Relaxed structures: F-43m AlP(110) on Fdd2 Au2O3(010)

2 cells of AlP(110) on 2 of Au2O3(010), with [1-10] along [001]; the film is strained by −0.4% and −3.5% in the plane and +1.7% along its normal. The learned potential PET-MAD placed the film on the substrate, for up to three pairs of terminations. DFT then relaxed up to 6 Å on each side of the interface, with the rest of the substrate held and the rest of the film rigid, and the same atoms of each slab alone.

The interface (20 Al, 28 Au, 42 O and 20 P atoms), relaxed in r2SCAN+rVV10:
110
Lattice="3.8468 0 0 0 10.5419 0 0 0 53.76" pbc="T T F"
O 3.016 2.662 6.636
O 1.093 7.933 6.636
Au 0.563 1.391 7.15
Au 2.486 6.662 7.15
O 3.843 5.267 7.416
O 1.919 10.538 7.416
Au 2.688 3.848 8.154
Au 0.764 9.119 8.154
O 1.327 2.453 8.776
O 3.25 7.724 8.776
O 2.38 5.088 9.791
O 0.456 10.359 9.791
Au 1.875 1.235 10.274
Au 3.799 6.506 10.274
O 3.131 2.629 10.863
O 1.208 7.9 10.863
Au 1.897 4.037 11.435
Au 3.821 9.308 11.435
O 2.405 0.192 11.911
O 0.482 5.463 11.911
O 1.444 2.827 13.01
O 3.367 8.098 13.01
Au 2.864 1.401 13.48
Au 0.94 6.672 13.48
O 0.26 0 14.068
O 2.184 5.271 14.068
Au 0.94 3.87 14.656
Au 2.864 9.141 14.656
O 3.367 2.444 15.126
O 1.444 7.715 15.126
O 0.482 5.079 16.225
O 2.405 10.35 16.225
Au 3.825 1.234 16.696
Au 1.902 6.505 16.696
O 1.222 2.635 17.283
O 3.146 7.907 17.283
Au 3.825 4.037 17.871
Au 1.902 9.307 17.871
O 0.482 0.192 18.342
O 2.405 5.463 18.342
O 3.367 2.827 19.441
O 1.444 8.098 19.441
Au 0.94 1.401 19.911
Au 2.864 6.672 19.911
O 2.184 0 20.499
O 0.26 5.271 20.499
Au 2.864 3.87 21.087
Au 0.94 9.141 21.087
O 1.444 2.444 21.557
O 3.367 7.715 21.557
O 2.405 5.079 22.656
O 0.482 10.35 22.656
Au 1.896 1.224 23.114
Au 3.825 6.509 23.129
O 3.128 2.631 23.686
O 1.223 7.902 23.721
Au 1.892 4.027 24.267
Au 3.839 9.294 24.318
O 2.39 0.179 24.772
O 0.499 5.466 24.78
O 1.396 2.824 25.759
O 3.443 8.09 25.893
Au 2.766 1.438 26.311
Au 0.959 6.641 26.367
O 2.211 5.287 27.23
O 3.831 0.086 27.298
Au 0.9 3.786 27.617
Au 2.601 9.083 27.641
O 3.305 2.422 28.012
O 1.475 7.521 28.111
Al 3.692 0.967 29.021
Al 2.347 6.137 28.965
P 1.788 10.252 29.519
P 0.47 4.927 29.584
P 3.13 7.368 31.091
P 3.13 2.114 31.201
Al 1.164 3.461 31.336
Al 1.235 8.713 31.257
Al 3.15 6.154 33.14
Al 3.101 0.835 33.176
P 1.231 4.815 33.235
P 1.174 10.034 33.201
P 3.126 2.134 35.159
Al 1.201 3.469 35.159
P 3.126 7.405 35.159
Al 1.201 8.74 35.159
Al 3.125 0.834 37.122
P 1.203 4.77 37.123
Al 3.125 6.105 37.122
P 1.203 10.041 37.123
P 3.126 2.134 39.086
Al 1.201 3.469 39.086
P 3.126 7.405 39.086
Al 1.201 8.74 39.086
Al 3.125 0.834 41.05
Al 3.125 6.105 41.05
P 1.203 4.77 41.05
P 1.203 10.041 41.05
P 3.127 2.107 43.032
Al 1.204 3.448 42.983
P 3.127 7.378 43.032
Al 1.204 8.719 42.983
P 1.206 4.767 44.943
P 1.206 10.038 44.943
Al 3.129 0.834 45.055
Al 3.129 6.104 45.055
Al 1.201 3.061 46.511
Al 1.201 8.332 46.511
P 3.126 1.967 47.129
P 3.126 7.238 47.129

The strained slab of F-43m AlP(110) alone (20 Al and 20 P atoms), relaxed in r2SCAN+rVV10:
40
Lattice="3.8468 0 0 0 10.5419 0 0 0 32" pbc="T T F"
P 1.226 4.608 6.948
P 1.227 9.879 6.948
Al 3.15 0.445 7.563
Al 3.15 5.716 7.563
Al 1.227 3.487 9.029
Al 1.226 8.758 9.029
P 3.15 2.141 9.145
P 3.15 7.412 9.144
Al 3.15 0.823 11.111
P 1.226 4.745 11.062
Al 3.15 6.094 11.111
P 1.226 10.016 11.062
P 3.15 2.138 13.054
Al 1.225 3.473 13.054
P 3.15 7.408 13.054
Al 1.225 8.743 13.054
Al 3.149 0.837 15.018
P 1.227 4.773 15.018
Al 3.149 6.108 15.018
P 1.227 10.044 15.018
P 3.15 2.138 16.982
Al 1.225 3.473 16.981
P 3.15 7.408 16.982
Al 1.225 8.743 16.981
Al 3.149 0.837 18.945
P 1.227 4.773 18.945
Al 3.149 6.108 18.945
P 1.227 10.044 18.945
P 3.151 2.11 20.927
Al 1.228 3.451 20.878
P 3.151 7.381 20.927
Al 1.228 8.722 20.878
P 1.23 4.77 22.838
P 1.23 10.041 22.838
Al 3.153 0.837 22.951
Al 3.153 6.107 22.951
Al 1.225 3.064 24.406
Al 1.225 8.335 24.406
P 3.15 1.97 25.024
P 3.15 7.241 25.024
